Relaxed structures from a DFT study of the aqueous equilibrium [Mn(H2O)6]²⁺ + C4H4O6²⁻ ⇌ [Mn(C4H4O6)(H2O)3] + 3 H2O; ligand, in any protonation state: L-tartrate

They can include metastable forms and fragments. Learned potentials proposed many of the starting structures.

A dissolved species (4 C, 14 H, 1 Mn and 11 O atoms, sextet), relaxed in B3LYP-D4 in a continuum of water:
30
pbc="F F F"
Mn -0.601 -0.086 1.616
O 0.959 -0.396 0.162
C 1.533 0.536 -0.476
O 1.801 1.675 -0.021
C 1.906 0.252 -1.934
O 2.772 1.26 -2.422
C 0.657 0.144 -2.856
O 1.083 -0.088 -4.191
C -0.307 -0.981 -2.424
O -1.352 -0.658 -1.776
O 0.001 -2.144 -2.762
H 2.43 -0.718 -1.97
H 0.132 1.109 -2.847
O -1.619 -1.809 0.642
O 0.359 -1.414 3.122
O -1.521 1.247 0.061
O 0.497 1.72 2.329
O -2.307 0.316 2.982
H 1.106 1.854 1.553
H 0.262 -2.369 2.974
H -1.498 0.675 -0.757
H -1.642 -1.565 -0.322
H -2.222 1.091 3.561
H 1.251 -1.044 -4.271
H 2.707 1.996 -1.784
H 1.072 1.585 3.099
H 0.121 -1.274 4.053
H -2.54 -1.977 0.897
H -2.587 -0.409 3.564
H -2.453 1.473 0.2

A dissolved species (4 C, 12 H, 1 Mn and 10 O atoms, sextet), relaxed in B3LYP-D4 in a continuum of water:
27
pbc="F F F"
Mn -0.838 -0.515 1.092
O -1.05 0.324 -0.9
C -0.287 -0.1 -1.827
O -0.317 -1.253 -2.314
C 0.793 0.867 -2.323
O 1.202 0.557 -3.64
C 2.035 0.879 -1.369
O 2.877 1.967 -1.691
C 1.611 0.912 0.104
O 1.262 -0.196 0.623
O 1.577 2.022 0.683
H 0.377 1.885 -2.328
H 2.595 -0.05 -1.551
O -0.376 -1.679 2.92
O -3.014 -0.398 1.493
O -1.03 -2.48 0.041
O -0.651 1.433 2.177
H 1.138 -0.41 -3.736
H 2.59 2.719 -1.143
H -0.211 -1.165 3.727
H -1.012 -2.366 3.177
H -3.287 -0.316 2.421
H -3.554 -1.119 1.13
H -0.4 -3.172 0.299
H -0.827 -2.267 -0.904
H -1.365 2.075 2.043
H 0.162 1.847 1.794

A dissolved species (4 C, 16 H, 1 Mn and 12 O atoms, sextet), relaxed in B3LYP-D4 in a continuum of water:
33
pbc="F F F"
Mn -1.249 0.369 0.59
O 1.56 -1.452 1.516
C 1.328 -1.282 0.296
O 0.199 -0.99 -0.201
C 2.5 -1.477 -0.68
O 3.723 -1.119 -0.056
C 2.358 -0.749 -2.033
O 1.742 -1.607 -2.978
C 1.583 0.582 -1.961
O 1.941 1.427 -1.1
O 0.642 0.728 -2.79
H 2.505 -2.557 -0.923
H 3.385 -0.507 -2.363
O 0.127 1.335 2.199
O -2.898 1.634 1.385
O -2.951 -1.169 0.398
O -0.382 2.4 -0.176
O -1.866 0.521 -1.644
O -1.039 -1.248 2.419
H 3.598 -1.264 0.898
H 1.026 -1.067 -3.37
H -0.054 1.178 3.138
H 0.131 2.298 2.086
H -3.582 1.187 1.91
H -2.634 2.408 1.908
H -2.978 -1.651 1.241
H -3.855 -0.851 0.247
H -0.89 2.758 -0.919
H 0.511 2.175 -0.558
H -1.016 0.612 -2.138
H -2.255 -0.309 -1.959
H -1.14 -0.914 3.323
H -0.069 -1.396 2.295

A dissolved species (4 C, 14 H, 1 Mn and 11 O atoms, sextet), relaxed in B3LYP-D4 in a continuum of water:
30
pbc="F F F"
Mn -0.482 -0.178 1.657
O 1.042 -0.476 0.167
C 1.605 0.447 -0.493
O 1.93 1.573 -0.046
C 1.868 0.167 -1.975
O 2.731 1.143 -2.529
C 0.544 0.142 -2.787
O 0.854 0.03 -4.168
C -0.357 -1.049 -2.4
O -1.393 -0.785 -1.706
O -0.023 -2.188 -2.781
H 2.35 -0.819 -2.072
H -0.002 1.082 -2.596
O -1.477 -1.942 0.723
O 0.424 -1.513 3.183
O -1.501 1.113 0.138
O 0.757 1.528 2.374
O -2.127 0.301 3.072
H 0.276 2.342 2.592
H -0.069 -2.313 3.426
H -1.512 0.533 -0.677
H -1.557 -1.699 -0.237
H -3.017 0.413 2.698
H 1.519 0.709 -4.369
H 2.683 1.92 -1.94
H 1.283 1.727 1.552
H 0.692 -1.109 4.025
H -2.377 -2.143 1.024
H -2.238 -0.296 3.83
H -2.426 1.34 0.317

A dissolved species (4 C, 10 H, 1 Mn and 9 O atoms, sextet), relaxed in B3LYP-D4 in a continuum of water:
24
pbc="F F F"
Mn 0.039 -1.091 -0.443
O -0.026 -0.786 1.694
C -0.349 0.376 2.115
O -0.279 0.76 3.295
C -0.816 1.379 1.044
O -1.389 0.623 -0.026
C 0.346 2.268 0.524
O 0.639 3.268 1.473
C 1.63 1.496 0.142
O 1.509 0.463 -0.592
O 2.708 1.962 0.558
H -1.573 2.047 1.481
H -0.022 2.729 -0.413
O -0.089 -1.116 -2.653
O -1.686 -2.502 -0.422
O 1.479 -2.757 -0.336
H -1.671 1.213 -0.745
H 1.614 3.27 1.55
H -0.951 -1.319 -3.051
H 0.23 -0.323 -3.113
H -2.567 -2.096 -0.401
H -1.731 -3.178 -1.117
H 1.462 -3.414 -1.051
H 1.491 -3.272 0.488

A dissolved species (4 C, 12 H, 1 Mn and 10 O atoms, sextet), relaxed in B3LYP-D4 in a continuum of water:
27
pbc="F F F"
Mn -0.369 -0.931 0.281
O 0.158 -1.277 -1.811
C 0.805 -0.352 -2.405
O 0.957 -0.243 -3.633
C 1.386 0.737 -1.481
O 1.675 0.087 -0.241
C 0.323 1.83 -1.278
O -0.87 1.191 -0.823
C 0.789 2.904 -0.265
O 0.139 2.964 0.821
O 1.761 3.615 -0.594
H 2.292 1.17 -1.925
H 0.144 2.328 -2.245
O -2.551 -0.619 0.708
O -0.108 0.495 2.042
O -1.306 -3.001 -0.079
O 0.959 -2.222 1.545
H 2.12 0.692 0.374
H -1.234 1.764 -0.122
H -3.034 -1.346 1.13
H -2.768 0.172 1.227
H -0.841 0.495 2.676
H -0.049 1.422 1.702
H -1.617 -3.477 0.707
H -0.704 -3.619 -0.524
H 1.39 -1.763 2.284
H 0.554 -3.014 1.931

A dissolved species (4 C, 10 H, 1 Mn and 9 O atoms, sextet), relaxed in B3LYP-D4 in a continuum of water:
24
pbc="F F F"
Mn -0.312 -1.022 0.587
O -0.059 -1.758 -1.421
C 0.488 -0.928 -2.225
O 0.484 -1.004 -3.463
C 1.157 0.292 -1.553
O 1.617 -0.17 -0.275
C 0.11 1.404 -1.366
O -1.014 0.824 -0.695
C 0.682 2.593 -0.551
O 0.188 2.775 0.6
O 1.583 3.266 -1.094
H 1.992 0.657 -2.165
H -0.192 1.776 -2.358
O -2.385 -1.602 0.917
O -0.039 0.503 2.146
O 0.555 -2.638 1.755
H 2.152 0.505 0.173
H -1.355 1.499 -0.079
H -3.068 -1.055 0.495
H -2.685 -1.738 1.831
H -0.734 0.59 2.817
H 0.029 1.388 1.701
H 0.343 -3.552 1.503
H 0.463 -2.603 2.721

A dissolved species with 12 outer waters (4 C, 36 H, 1 Mn and 22 O atoms, sextet), relaxed in B3LYP-D4 in a continuum of water:
63
pbc="F F F"
Mn 0.441 -0.317 0.043
O 0.965 0.531 -1.927
C 1.88 -0.002 -2.622
O 1.803 -1.14 -3.155
C 3.192 0.779 -2.752
O 3.902 0.451 -3.928
C 4.106 0.574 -1.496
O 5.186 1.483 -1.536
C 3.303 0.713 -0.199
O 2.647 -0.315 0.183
O 3.286 1.822 0.372
H 2.95 1.85 -2.807
H 4.519 -0.444 -1.551
O 0.249 -1.567 1.815
O -1.71 -0.013 -0.217
O 0.379 -2.281 -1.156
O 0.607 1.654 1.053
H 3.897 -0.516 -4.028
H 4.89 2.3 -1.096
H -0.664 -1.855 2.042
H 0.781 -2.405 1.752
H -2.168 0.155 0.652
H -2.109 -0.845 -0.58
H 0.91 -2.983 -0.746
H 0.835 -2.053 -2.005
H 0.096 2.416 0.641
H 1.56 1.895 0.998
O -0.84 3.652 0.081
H -1.411 3.218 -0.601
H -1.432 3.799 0.858
O -2.369 3.873 2.399
H -3.217 3.421 2.197
H -1.846 3.195 2.877
O -2.856 0.306 2.2
H -2.139 0.738 2.725
H -2.815 -0.65 2.421
O -2.384 -2.414 -1.292
H -2.75 -3.051 -0.659
H -1.413 -2.577 -1.289
O -2.332 -2.396 2.447
H -2.739 -2.933 1.748
H -2.437 -2.915 3.26
O 3.632 -2.852 -0.078
H 3.314 -1.919 -0.042
H 3.636 -3.07 -1.038
O -0.827 1.711 3.364
H -0.159 1.652 2.637
H -0.361 1.505 4.187
O 1.739 -3.82 1.587
H 1.248 -4.544 1.172
H 2.446 -3.57 0.933
O 3.655 -3.17 -2.844
H 3.241 -3.963 -3.216
H 3.022 -2.439 -3.034
O -2.34 2.232 -1.728
H -3.287 2.397 -1.51
H -2.129 1.388 -1.271
O -4.966 2.693 -0.958
H -4.913 2.518 0.014
H -5.573 2.019 -1.301
O -4.62 2.303 1.737
H -5.393 2.299 2.322
H -4.117 1.477 1.944

A dissolved species with 12 outer waters (4 C, 34 H, 1 Mn and 21 O atoms, sextet), relaxed in B3LYP-D4 in a continuum of water:
60
pbc="F F F"
Mn 0.171 -0.326 -0.156
O -0.211 -0.179 1.993
C -0.798 0.865 2.436
O -1.091 1.068 3.628
C -1.123 1.945 1.391
O -1.404 1.277 0.169
C 0.042 2.95 1.215
O 0.098 3.802 2.337
C 1.42 2.319 0.942
O 1.489 1.372 0.09
O 2.394 2.815 1.54
H -2 2.516 1.728
H -0.193 3.534 0.304
O -0.15 -0.251 -2.348
O -1.307 -2.05 -0.285
O 1.707 -1.886 -0.362
H -1.49 1.907 -0.611
H 1.046 3.905 2.547
H -1.118 -0.182 -2.535
H 0.254 0.541 -2.787
H -2.211 -1.65 -0.335
H -1.164 -2.578 -1.09
H 1.353 -2.483 -1.065
H 1.783 -2.44 0.463
O -2.843 0.123 -2.697
H -3.335 -0.227 -3.456
H -3.293 -0.223 -1.901
O -0.798 -1.078 5.352
H -0.878 -0.332 4.71
H -0.962 -1.871 4.821
O -1.016 -2.716 2.399
H -1.171 -2.782 1.432
H -0.706 -1.782 2.474
O 0.364 -2.959 -2.498
H 0.721 -3.415 -3.274
H 0.248 -2.018 -2.758
O -3.687 -1.652 2.536
H -4.351 -2.341 2.689
H -2.822 -2.114 2.591
O 3.216 1.571 -1.988
H 2.644 1.51 -1.184
H 3.513 0.639 -2.112
O -3.526 -0.521 0.013
H -3.711 -0.917 0.899
H -2.889 0.205 0.19
O 1.722 -3.277 1.945
H 0.773 -3.227 2.199
H 1.918 -4.223 1.868
O -1.643 2.632 -2.082
H -2.159 1.899 -2.475
H -0.758 2.557 -2.497
O 4.842 2.683 0.141
H 4.037 2.703 0.704
H 4.5 2.335 -0.706
O 3.905 -1.108 -1.932
H 3.772 -1.632 -2.736
H 3.188 -1.4 -1.324
O 0.89 2.055 -3.32
H 0.99 2.169 -4.277
H 1.807 1.947 -2.956

A dissolved species with 12 outer waters (4 C, 38 H, 1 Mn and 23 O atoms, sextet), relaxed in B3LYP-D4 in a continuum of water:
66
pbc="F F F"
Mn 0.459 0.115 0.99
O 2.015 -0.548 -0.377
C 2.921 0.177 -0.881
O 3.49 1.144 -0.319
C 3.351 -0.161 -2.316
O 4.476 0.609 -2.689
C 2.206 0.054 -3.336
O 2.654 -0.304 -4.641
C 0.936 -0.747 -2.987
O -0.061 -0.107 -2.538
O 0.973 -1.984 -3.189
H 3.619 -1.232 -2.339
H 1.963 1.124 -3.377
O -0.948 -1.097 -0.172
O 0.961 -1.62 2.246
O 0.08 1.75 -0.533
O 1.931 1.533 1.882
O -1.051 0.916 2.424
H 2.683 1.485 1.243
H 0.679 -2.486 1.854
H 0.098 1.245 -1.38
H -0.739 -0.887 -1.113
H -0.862 1.876 2.546
H 2.736 -1.273 -4.678
H 4.584 1.272 -1.979
H 2.24 1.285 2.795
H 0.57 -1.547 3.142
H -1.922 -1.017 -0.114
H -1.988 0.844 2.11
H -0.838 2.108 -0.476
O -3.125 -3.6 -1.384
H -2.144 -3.658 -1.494
H -3.339 -4.263 -0.71
O 2.33 0.979 4.493
H 2.045 1.866 4.816
H 1.538 0.413 4.621
O -3.735 -1.032 -0.619
H -3.588 -1.975 -0.879
H -3.491 -0.49 -1.408
O 1.39 3.533 5.128
H 0.85 3.604 4.307
H 0.748 3.546 5.854
O 0.108 3.399 2.671
H -0.1 4.159 2.107
H 0.856 2.928 2.232
O -2.555 2.524 -0.473
H -2.867 3.439 -0.419
H -3.005 2.032 0.254
O 0.309 -3.966 1.018
H 0.08 -3.862 0.063
H -0.465 -4.395 1.412
O -2.797 0.68 -2.591
H -2.727 1.421 -1.95
H -1.877 0.364 -2.695
O -3.547 0.766 1.399
H -3.708 0.017 0.773
H -4.349 0.861 1.933
O -0.052 -0.521 4.547
H -0.586 0.026 3.925
H -0.634 -0.744 5.289
O 0.57 0.457 -6.37
H 1.321 0.174 -5.804
H -0.212 0.312 -5.815
O -0.374 -3.794 -1.681
H -0.15 -4.632 -2.114
H 0.064 -3.092 -2.234
